Relaxed structures from a DFT study of the fcc Cu(111) / CrB-type ZrAl(001) junction

They can include metastable forms and reference structures, such as a clean host or a free molecule. Learned potentials proposed many of the starting structures, and made any amorphous part.

The stack (31 Al, 100 Cu and 31 Zr atoms), relaxed in r2SCAN under constraints:
162
Lattice="10.1108 0 0 3.581 10.926 0 0 0 33" pbc="T T F"
Cu 2.616 1.451 6.5
Cu 5.144 1.451 6.5
Cu 7.671 1.451 6.5
Cu 10.199 1.451 6.5
Cu 1.31 3.636 6.5
Cu 3.838 3.636 6.5
Cu 6.365 3.636 6.5
Cu 8.893 3.636 6.5
Cu 2.532 5.822 6.5
Cu 5.059 5.822 6.5
Cu 7.587 5.822 6.5
Cu 10.115 5.822 6.5
Cu 3.753 8.007 6.5
Cu 6.281 8.007 6.5
Cu 8.809 8.007 6.5
Cu 11.337 8.007 6.5
Cu 4.975 10.192 6.5
Cu 7.503 10.192 6.5
Cu 10.031 10.192 6.5
Cu 12.558 10.192 6.5
Cu 1.343 0.724 8.566
Cu 3.871 0.724 8.566
Cu 6.398 0.724 8.566
Cu 8.926 0.724 8.566
Cu 2.565 2.909 8.566
Cu 5.092 2.909 8.566
Cu 7.62 2.909 8.566
Cu 10.148 2.909 8.566
Cu 3.786 5.094 8.566
Cu 6.314 5.094 8.566
Cu 8.842 5.094 8.566
Cu 11.369 5.094 8.566
Cu 2.48 7.28 8.566
Cu 5.008 7.28 8.566
Cu 7.536 7.28 8.566
Cu 10.064 7.28 8.566
Cu 3.702 9.465 8.566
Cu 6.23 9.465 8.566
Cu 8.758 9.465 8.566
Cu 11.285 9.465 8.566
Cu 5.13 0.003 10.614
Cu 1.292 2.163 10.606
Cu 3.817 2.186 10.621
Cu 6.343 2.21 10.621
Cu 8.875 2.188 10.612
Cu 2.523 4.357 10.621
Cu 7.559 4.37 10.646
Cu 10.097 4.367 10.633
Cu 3.749 6.539 10.649
Cu 8.799 6.539 10.646
Cu 11.323 6.536 10.635
Cu 4.961 8.728 10.617
Cu 7.502 8.731 10.61
Cu 10.023 8.719 10.61
Cu 12.54 8.72 10.616
Cu 3.644 10.91 10.597
Cu 6.177 10.913 10.599
Cu 11.236 10.923 10.615
Cu 5.059 4.373 10.657
Cu 6.271 6.547 10.657
Cu 7.585 1.493 12.64
Cu 7.43 10.205 12.638
Cu 9.96 10.167 12.644
Cu 2.541 1.422 12.671
Cu 10.118 1.419 12.652
Cu 5.079 1.499 12.655
Cu 1.246 3.582 12.651
Cu 8.802 3.649 12.692
Cu 3.81 3.655 12.701
Cu 2.471 5.781 12.688
Cu 7.533 5.807 12.747
Cu 10.056 5.814 12.737
Cu 3.685 8.01 12.691
Cu 6.232 8.04 12.672
Cu 8.765 7.999 12.695
Cu 11.269 7.986 12.705
Cu 4.874 10.203 12.653
Cu 12.478 10.169 12.656
Cu 6.302 3.659 12.83
Cu 5.006 5.836 12.784
Cu 6.332 0.677 14.623
Cu 8.757 0.723 14.65
Cu 3.904 0.763 14.7
Cu 9.973 2.842 14.67
Cu 2.647 2.871 14.677
Cu 11.324 4.926 14.71
Cu 2.427 7.179 14.719
Cu 7.516 7.288 14.719
Cu 8.628 9.5 14.733
Cu 6.095 9.65 14.693
Cu 4.986 7.432 14.766
Cu 3.603 9.549 14.78
Cu 11.202 9.473 14.774
Cu 1.248 0.786 14.856
Cu 3.738 5.123 14.897
Cu 8.828 5.065 14.862
Cu 10.037 7.243 14.919
Cu 5.086 2.92 15.018
Cu 7.526 2.88 14.995
Cu 6.272 5.199 14.96
Al 1.268 2.701 16.557
Al 7.063 8.683 16.623
Al 12.508 8.522 16.695
Al 9.091 3.603 17.001
Al 3.557 3.698 17.028
Al 6.343 3.954 17.121
Zr 9.788 9.132 17.119
Al 4.743 9.387 17.108
Zr 9.478 0.645 17.195
Zr 3.074 0.655 17.242
Zr 6.283 1.173 17.181
Zr 11.382 5.92 17.191
Zr 4.74 6.439 17.234
Zr 8.149 6.264 17.304
Zr 1.34 2.786 19.317
Al 9.689 5.077 19.325
Al 3.094 5.25 19.307
Zr 6.52 8.298 19.344
Al 8.416 10.648 19.278
Al 11.322 10.626 19.257
Al 4.781 10.788 19.324
Zr 4.755 2.719 19.441
Zr 7.93 2.692 19.434
Al 6.362 5.318 19.376
Zr 3.071 8.239 19.378
Zr 9.864 7.947 19.584
Zr 2.972 0.75 21.425
Zr 9.609 0.725 21.448
Al 3.013 3.701 21.48
Al 9.735 3.653 21.49
Al 6.361 3.753 21.525
Zr 8.1 6.231 21.5
Zr 11.453 6.184 21.475
Zr 4.702 6.264 21.506
Al 4.8 9.188 21.473
Al 8.177 9.191 21.505
Al 11.527 9.177 21.508
Zr 6.301 0.818 21.573
Zr 1.307 2.723 23.626
Zr 4.677 2.723 23.626
Zr 8.047 2.723 23.626
Al 3.019 5.241 23.626
Al 6.389 5.241 23.626
Al 9.759 5.241 23.626
Zr 3.097 8.186 23.626
Zr 6.467 8.186 23.626
Zr 9.838 8.186 23.626
Al 4.809 10.704 23.626
Al 8.179 10.704 23.626
Al 11.55 10.704 23.626
Zr 2.922 0.743 25.763
Zr 6.292 0.743 25.763
Zr 9.663 0.743 25.763
Al 3 3.689 25.763
Al 6.371 3.689 25.763
Al 9.741 3.689 25.763
Zr 4.712 6.206 25.763
Zr 8.083 6.206 25.763
Zr 11.453 6.206 25.763
Al 4.791 9.152 25.763
Al 8.161 9.152 25.763
Al 11.531 9.152 25.763

One of the parted halves (100 Cu atoms), relaxed in r2SCAN with the first 40 atoms held:
100
Lattice="10.1108 0 0 3.581 10.926 0 0 0 33" pbc="T T F"
Cu 2.616 1.451 6.5
Cu 5.144 1.451 6.5
Cu 7.671 1.451 6.5
Cu 10.199 1.451 6.5
Cu 1.31 3.636 6.5
Cu 3.838 3.636 6.5
Cu 6.365 3.636 6.5
Cu 8.893 3.636 6.5
Cu 2.532 5.822 6.5
Cu 5.059 5.822 6.5
Cu 7.587 5.822 6.5
Cu 10.115 5.822 6.5
Cu 3.753 8.007 6.5
Cu 6.281 8.007 6.5
Cu 8.809 8.007 6.5
Cu 11.337 8.007 6.5
Cu 4.975 10.192 6.5
Cu 7.503 10.192 6.5
Cu 10.031 10.192 6.5
Cu 12.558 10.192 6.5
Cu 1.343 0.724 8.566
Cu 3.871 0.724 8.566
Cu 6.398 0.724 8.566
Cu 8.926 0.724 8.566
Cu 2.565 2.909 8.566
Cu 5.092 2.909 8.566
Cu 7.62 2.909 8.566
Cu 10.148 2.909 8.566
Cu 3.786 5.094 8.566
Cu 6.314 5.094 8.566
Cu 8.842 5.094 8.566
Cu 11.369 5.094 8.566
Cu 2.48 7.28 8.566
Cu 5.008 7.28 8.566
Cu 7.536 7.28 8.566
Cu 10.064 7.28 8.566
Cu 3.702 9.465 8.566
Cu 6.23 9.465 8.566
Cu 8.758 9.465 8.566
Cu 11.285 9.465 8.566
Cu 1.289 2.181 10.627
Cu 3.817 2.181 10.627
Cu 6.345 2.182 10.627
Cu 8.873 2.182 10.627
Cu 2.512 4.367 10.627
Cu 5.038 4.367 10.627
Cu 7.566 4.367 10.627
Cu 10.094 4.367 10.627
Cu 3.732 6.552 10.626
Cu 6.26 6.552 10.626
Cu 8.788 6.552 10.626
Cu 11.316 6.552 10.627
Cu 4.955 8.737 10.626
Cu 7.482 8.737 10.627
Cu 10.01 8.737 10.626
Cu 12.537 8.736 10.627
Cu 3.648 10.922 10.627
Cu 6.176 10.922 10.627
Cu 8.704 10.922 10.627
Cu 11.232 10.923 10.627
Cu 2.542 1.453 12.688
Cu 5.069 1.453 12.689
Cu 7.597 1.453 12.689
Cu 10.125 1.453 12.688
Cu 1.235 3.639 12.688
Cu 3.763 3.639 12.688
Cu 6.291 3.639 12.688
Cu 8.818 3.639 12.688
Cu 2.457 5.823 12.688
Cu 4.985 5.824 12.687
Cu 7.512 5.824 12.687
Cu 10.04 5.824 12.688
Cu 3.678 8.008 12.687
Cu 6.206 8.009 12.687
Cu 8.735 8.009 12.688
Cu 11.262 8.008 12.688
Cu 4.901 10.194 12.688
Cu 7.428 10.194 12.688
Cu 9.956 10.194 12.689
Cu 12.484 10.194 12.688
Cu 1.273 0.731 14.733
Cu 3.802 0.731 14.734
Cu 6.329 0.731 14.735
Cu 8.856 0.731 14.733
Cu 2.495 2.916 14.733
Cu 5.023 2.917 14.735
Cu 7.551 2.916 14.735
Cu 10.078 2.916 14.734
Cu 3.717 5.102 14.734
Cu 6.245 5.102 14.732
Cu 8.773 5.101 14.734
Cu 11.3 5.101 14.735
Cu 2.41 7.286 14.733
Cu 4.938 7.287 14.733
Cu 7.467 7.287 14.733
Cu 9.995 7.286 14.735
Cu 3.631 9.472 14.73
Cu 6.16 9.472 14.732
Cu 8.688 9.472 14.734
Cu 11.216 9.471 14.733

One of the parted halves (30 Al and 30 Zr atoms), relaxed in r2SCAN with the first 24 atoms held:
60
Lattice="10.1108 0 0 3.581 10.926 0 0 0 33" pbc="T T F"
Zr 1.356 2.39 23.416
Zr 4.726 2.39 23.416
Zr 8.096 2.39 23.416
Al 3.068 4.908 23.416
Al 6.438 4.908 23.416
Al 9.808 4.908 23.416
Zr 3.146 7.853 23.416
Zr 6.516 7.853 23.416
Zr 9.887 7.853 23.416
Al 4.858 10.371 23.416
Al 8.228 10.371 23.416
Al 11.599 10.371 23.416
Zr 2.971 0.41 25.553
Zr 6.341 0.41 25.553
Zr 9.711 0.41 25.553
Al 3.049 3.356 25.553
Al 6.42 3.356 25.553
Al 9.79 3.356 25.553
Zr 4.761 5.873 25.553
Zr 8.132 5.873 25.553
Zr 11.502 5.873 25.553
Al 4.84 8.819 25.553
Al 8.21 8.819 25.553
Al 11.58 8.819 25.553
Al 3.058 3.521 16.922
Al 6.431 3.516 16.92
Al 9.813 3.518 16.92
Al 4.865 8.981 16.921
Al 8.214 8.98 16.922
Al 11.598 8.981 16.92
Zr 2.968 0.479 17.17
Zr 6.338 0.472 17.172
Zr 9.711 0.474 17.171
Zr 4.759 5.939 17.171
Zr 8.129 5.936 17.171
Zr 11.499 5.94 17.172
Zr 1.352 2.414 19.1
Zr 4.722 2.415 19.096
Zr 8.094 2.415 19.094
Zr 3.146 7.878 19.095
Zr 6.513 7.875 19.1
Zr 9.882 7.88 19.095
Al 3.071 4.921 19.186
Al 6.441 4.919 19.185
Al 9.812 4.922 19.185
Al 4.864 10.384 19.186
Al 8.229 10.384 19.185
Al 11.604 10.383 19.185
Zr 2.973 0.453 21.297
Zr 6.344 0.451 21.294
Zr 9.714 0.453 21.295
Al 3.049 3.37 21.28
Al 6.419 3.368 21.279
Al 9.788 3.369 21.279
Zr 4.764 5.915 21.296
Zr 8.133 5.916 21.295
Zr 11.504 5.916 21.296
Al 4.838 8.832 21.28
Al 8.21 8.832 21.28
Al 11.58 8.832 21.278
